Relaxed structures: Fm-3m YH2(111) on P21 Te2O5(001)

9 cells of YH2(111) on 4 of Te2O5(001), with [1-10] along [100]; the film is strained by −1.8% and −2.5% in the plane and +0.9% along its normal. The learned potential PET-MAD placed the film on the substrate, for up to three pairs of terminations. DFT then relaxed up to 6 Å on each side of the interface, with the rest of the substrate held and the rest of the film rigid, and the same atoms of each slab alone.

The interface (72 H, 120 O, 48 Te and 36 Y atoms), relaxed in r2SCAN+rVV10:
276
Lattice="0 10.7413 0 -9.3615 -5.3706 0 0 0 50.4" pbc="T T F"
O -7.599 0.84 7.679
O -2.918 0.84 7.679
O -7.599 6.211 7.679
O -2.918 6.211 7.679
Te -9.09 -4.074 8.565
Te -9.09 1.297 8.565
Te -4.409 1.297 8.565
Te -4.409 6.667 8.565
O -8.411 -2.689 9.793
O -8.411 2.681 9.793
O -3.73 2.681 9.793
O -3.73 8.052 9.793
O -8.939 -0.074 9.947
O -4.258 -0.074 9.947
O -8.939 5.297 9.947
O -4.258 5.297 9.947
O -6.292 -1.463 10.801
O -6.363 1.237 10.764
O -1.682 1.237 10.764
O -6.292 3.908 10.801
O -1.611 3.908 10.801
O -6.363 6.608 10.764
O -1.682 6.608 10.764
O -1.611 9.278 10.801
Te -7.532 -2.748 11.477
Te -7.532 2.623 11.477
Te -2.852 2.623 11.477
Te -2.852 7.994 11.477
Te -5.209 -0.087 11.625
Te -0.529 -0.087 11.625
Te -5.209 5.283 11.625
Te -0.529 5.283 11.625
O -8.686 -4.075 12.321
O -8.628 -1.387 12.296
O -3.947 -1.387 12.296
O -8.686 1.296 12.321
O -4.005 1.296 12.321
O -8.628 3.983 12.296
O -3.947 3.983 12.296
O -4.005 6.667 12.321
O -6.567 -2.83 13.137
O -6.567 2.541 13.137
O -1.886 2.541 13.137
O -1.886 7.911 13.137
O -6.036 -0.131 13.318
O -1.356 -0.131 13.318
O -6.036 5.239 13.318
O -1.356 5.239 13.318
Te -7.012 1.25 14.497
Te -2.331 1.25 14.497
Te -7.012 6.62 14.497
Te -2.331 6.62 14.497
O -5.369 1.565 15.334
O -0.688 1.565 15.334
O -5.369 6.936 15.334
O -0.688 6.936 15.334
O -7.709 -2.4 15.431
O -7.709 2.97 15.431
O -3.029 2.97 15.431
O -3.029 8.341 15.431
Te -9.352 -2.085 16.267
Te -4.672 -2.085 16.267
Te -9.352 3.286 16.267
Te -4.672 3.286 16.267
O -8.377 -0.704 17.447
O -3.696 -0.704 17.447
O -8.377 4.667 17.447
O -3.696 4.667 17.447
O -8.923 -3.358 17.63
O -8.923 2.013 17.63
O -4.242 2.013 17.63
O -4.242 7.383 17.63
O -6.297 -2.075 18.431
O -6.297 3.296 18.431
O -1.616 3.296 18.431
O -1.616 8.667 18.431
O -6.311 0.617 18.469
O -1.63 0.617 18.469
O -6.311 5.987 18.469
O -1.63 5.987 18.469
Te -7.526 -0.71 19.1
Te -2.845 -0.71 19.1
Te -7.526 4.66 19.1
Te -2.845 4.66 19.1
Te -5.186 1.944 19.292
Te -0.505 1.944 19.292
Te -5.186 7.314 19.292
Te -0.505 7.314 19.292
O -8.651 -4.754 19.923
O -8.651 0.617 19.923
O -3.97 0.617 19.923
O -3.97 5.987 19.923
O -8.637 -2.063 19.961
O -3.957 -2.063 19.961
O -8.637 3.308 19.961
O -3.957 3.308 19.961
O -6.583 -0.779 20.762
O -1.902 -0.779 20.762
O -6.583 4.591 20.762
O -1.902 4.591 20.762
O -6.036 -3.433 20.945
O -6.036 1.937 20.945
O -1.356 1.937 20.945
O -1.356 7.308 20.945
Te -7.012 -2.052 22.125
Te -7.012 3.318 22.125
Te -2.331 3.318 22.125
Te -2.331 8.689 22.125
O -5.369 -1.737 22.961
O -5.369 3.634 22.961
O -0.688 3.634 22.961
O -0.688 9.004 22.961
O -7.709 -0.332 23.058
O -3.029 -0.332 23.058
O -7.709 5.039 23.058
O -3.029 5.039 23.058
Te -9.352 -0.016 23.894
Te -4.672 -0.016 23.894
Te -9.352 5.354 23.894
Te -4.672 5.354 23.894
O -8.293 1.511 24.827
O -3.582 6.872 24.934
O -8.348 -3.918 24.976
O -3.571 1.35 25.032
O -4.274 -1.234 25.331
O -8.854 4.154 25.272
O -8.946 -1.154 25.401
O -4.21 4.244 25.374
O -5.944 2.519 25.776
O -6.444 -0.141 25.9
O -6.024 -2.917 26.037
O -1.376 2.399 25.983
O -1.788 5.245 25.979
O -6.424 5.254 26.007
O -1.717 -0.227 26.119
O -1.227 7.817 26.083
Te -7.32 1.428 26.383
Te -7.42 -4.012 26.578
Te -2.721 6.776 26.564
Te -2.786 1.302 26.737
Te -0.416 9.366 26.941
Te -5.189 -1.338 27.031
Te -5.208 3.905 27.003
Te -0.67 3.879 26.962
O -8.145 2.946 27.328
O -3.562 2.904 27.446
O -8.365 -2.589 27.498
O -8.765 0.512 27.476
O -8.702 5.557 27.531
O -3.542 8.253 27.471
O -4.115 0.254 27.561
O -4.178 5.787 27.551
O -6.533 1.358 28.264
O -1.821 1.261 28.433
O -1.996 6.414 28.532
O -0.923 9.126 28.651
O -6.807 6.609 28.768
Te -8.235 1.336 29.152
Te -3.7 6.496 29.406
Te -8.555 -4.07 29.542
O -7.965 -0.318 29.93
Te -2.499 0.183 30.084
O -3.898 4.782 30.107
O -8.255 5.331 30.947
O -8.218 -2.79 31.132
O -6.083 1.201 31.599
O -2.737 6.748 31.551
H -5.707 -2.498 31.698
H -9.091 2.835 31.814
H -2.697 2.999 31.833
Y -7.13 -0.706 31.859
H -5.953 4.847 31.88
H -2.814 -0.621 32.049
H -9.315 -0.519 31.977
Y -3.832 4.788 32.267
Y -0.624 10.165 32.385
Y -4.058 1.224 32.467
Y -0.678 2.93 32.51
Y -7.063 6.56 32.512
Y -6.899 2.915 32.576
Y -0.864 6.587 32.736
Y -3.795 8.305 32.723
O -4.816 3.087 33.217
H -9.093 -4.182 33.269
H -5 -0.667 33.254
H -8.093 1.119 33.294
H -1.884 1.238 33.325
H -4.962 6.59 33.321
H -7.947 -2.2 33.425
H -8.038 4.699 33.38
H -1.799 4.676 33.365
H -1.677 8.531 33.376
H -2.705 6.743 34.139
H -5.99 1.208 34.419
H -6.061 4.91 34.46
H -0.732 10.174 34.736
H -7.056 -4.039 34.782
H -3.809 1.206 34.79
H -7.095 3.012 34.823
H -0.773 3.005 34.752
H -7.023 -0.615 34.899
H -3.827 4.796 34.893
H -0.658 6.59 34.889
H -3.942 8.441 34.883
Y -4.982 -0.498 35.542
Y -4.963 3.027 35.458
Y -8.035 -2.309 35.618
Y -7.971 1.198 35.558
Y -1.808 1.188 35.614
Y -7.982 4.798 35.582
Y -1.811 4.829 35.63
Y -4.971 6.532 35.581
Y -1.796 8.382 35.608
H -9.083 -4.157 36.346
H -2.862 3.006 36.312
H -5.955 -2.355 36.35
H -2.872 -0.575 36.358
H -9.092 -0.542 36.374
H -9.06 3.015 36.354
H -2.872 6.611 36.425
H -5.942 1.265 36.484
H -5.966 4.773 36.492
H -8.047 -2.351 37.832
H -4.926 -0.561 37.832
H -8.047 1.229 37.832
H -1.806 1.229 37.832
H -4.926 3.02 37.832
H -8.047 4.81 37.832
H -1.806 4.81 37.832
H -4.926 6.6 37.832
H -1.806 8.39 37.832
Y -9.091 -4.143 38.605
Y -5.971 -2.353 38.605
Y -9.091 -0.563 38.605
Y -2.85 -0.563 38.605
Y -5.971 1.228 38.605
Y -9.091 3.018 38.605
Y -2.85 3.018 38.605
Y -5.971 4.808 38.605
Y -2.85 6.598 38.605
H -7.016 -0.56 39.407
H -3.896 1.23 39.407
H -7.016 3.021 39.407
H -0.775 3.021 39.407
H -3.896 4.811 39.407
H -7.016 6.601 39.407
H -0.775 6.601 39.407
H -3.896 8.391 39.407
H -0.775 10.182 39.407
H -9.094 -4.139 40.885
H -5.974 -2.349 40.885
H -9.094 -0.559 40.885
H -2.853 -0.559 40.885
H -5.974 1.232 40.885
H -9.094 3.022 40.885
H -2.853 3.022 40.885
H -5.974 4.812 40.885
H -2.853 6.602 40.885
Y -7.023 -0.56 41.599
Y -3.902 1.23 41.599
Y -7.023 3.021 41.599
Y -0.782 3.021 41.599
Y -3.902 4.811 41.599
Y -7.023 6.601 41.599
Y -0.782 6.601 41.599
Y -3.902 8.391 41.599
Y -0.782 10.181 41.599
H -8.071 -2.344 42.559
H -4.95 -0.554 42.559
H -8.071 1.236 42.559
H -1.83 1.236 42.559
H -4.95 3.027 42.559
H -8.071 4.817 42.559
H -1.83 4.817 42.559
H -4.95 6.607 42.559
H -1.83 8.397 42.559

The strained slab of Fm-3m YH2(111) alone (72 H and 36 Y atoms), relaxed in r2SCAN+rVV10:
108
Lattice="0 10.7413 0 -9.3615 -5.3706 0 0 0 24" pbc="T T F"
H -7.824 -1.498 6.583
H -4.704 0.292 6.583
H -7.824 2.082 6.583
H -1.583 2.082 6.583
H -4.704 3.872 6.583
H -7.824 5.662 6.583
H -1.583 5.662 6.583
H -4.704 7.453 6.583
H -1.583 9.243 6.583
Y -8.867 -3.287 7.56
Y -5.746 -1.497 7.56
Y -8.867 0.293 7.56
Y -2.626 0.293 7.56
Y -5.746 2.083 7.56
Y -8.867 3.874 7.56
Y -2.626 3.874 7.56
Y -5.746 5.664 7.56
Y -2.626 7.454 7.56
H -6.792 -3.288 8.219
H -3.671 -1.498 8.219
H -6.792 0.292 8.219
H -0.551 0.292 8.219
H -3.671 2.083 8.219
H -6.792 3.873 8.219
H -0.551 3.873 8.219
H -3.671 5.663 8.219
H -0.551 7.453 8.219
H -8.871 -3.29 9.717
H -5.751 -1.499 9.717
H -8.871 0.291 9.717
H -2.63 0.291 9.717
H -5.751 2.081 9.717
H -8.871 3.871 9.717
H -2.63 3.871 9.717
H -5.751 5.662 9.717
H -2.63 7.452 9.717
Y -6.796 -3.289 10.493
Y -3.675 -1.499 10.493
Y -6.796 0.291 10.493
Y -0.555 0.291 10.493
Y -3.675 2.081 10.493
Y -6.796 3.872 10.493
Y -0.555 3.872 10.493
Y -3.675 5.662 10.493
Y -0.555 7.452 10.493
H -7.839 -1.497 11.284
H -4.719 0.293 11.284
H -7.839 2.083 11.284
H -1.598 2.083 11.284
H -4.719 3.873 11.284
H -7.839 5.663 11.284
H -1.598 5.663 11.284
H -4.719 7.454 11.284
H -1.598 9.244 11.284
H -6.801 -3.295 12.731
H -3.68 -1.505 12.731
H -6.801 0.286 12.731
H -0.56 0.286 12.731
H -3.68 2.076 12.731
H -6.801 3.866 12.731
H -0.56 3.866 12.731
H -3.68 5.656 12.731
H -0.56 7.446 12.731
Y -7.845 -1.506 13.503
Y -4.725 0.284 13.503
Y -7.845 2.074 13.503
Y -1.604 2.074 13.503
Y -4.725 3.864 13.503
Y -7.845 5.654 13.503
Y -1.604 5.654 13.503
Y -4.725 7.445 13.503
Y -1.604 9.235 13.503
H -8.891 -3.294 14.305
H -5.77 -1.504 14.305
H -8.891 0.287 14.305
H -2.65 0.287 14.305
H -5.77 2.077 14.305
H -8.891 3.867 14.305
H -2.65 3.867 14.305
H -5.77 5.657 14.305
H -2.65 7.448 14.305
H -7.848 -1.502 15.784
H -4.727 0.288 15.784
H -7.848 2.078 15.784
H -1.607 2.078 15.784
H -4.727 3.868 15.784
H -7.848 5.658 15.784
H -1.607 5.658 15.784
H -4.727 7.449 15.784
H -1.607 9.239 15.784
Y -8.897 -3.294 16.497
Y -5.777 -1.504 16.497
Y -8.897 0.287 16.497
Y -2.656 0.287 16.497
Y -5.777 2.077 16.497
Y -8.897 3.867 16.497
Y -2.656 3.867 16.497
Y -5.777 5.657 16.497
Y -2.656 7.447 16.497
H -6.825 -3.288 17.457
H -3.704 -1.498 17.457
H -6.825 0.293 17.457
H -0.584 0.293 17.457
H -3.704 2.083 17.457
H -6.825 3.873 17.457
H -0.584 3.873 17.457
H -3.704 5.663 17.457
H -0.584 7.453 17.457
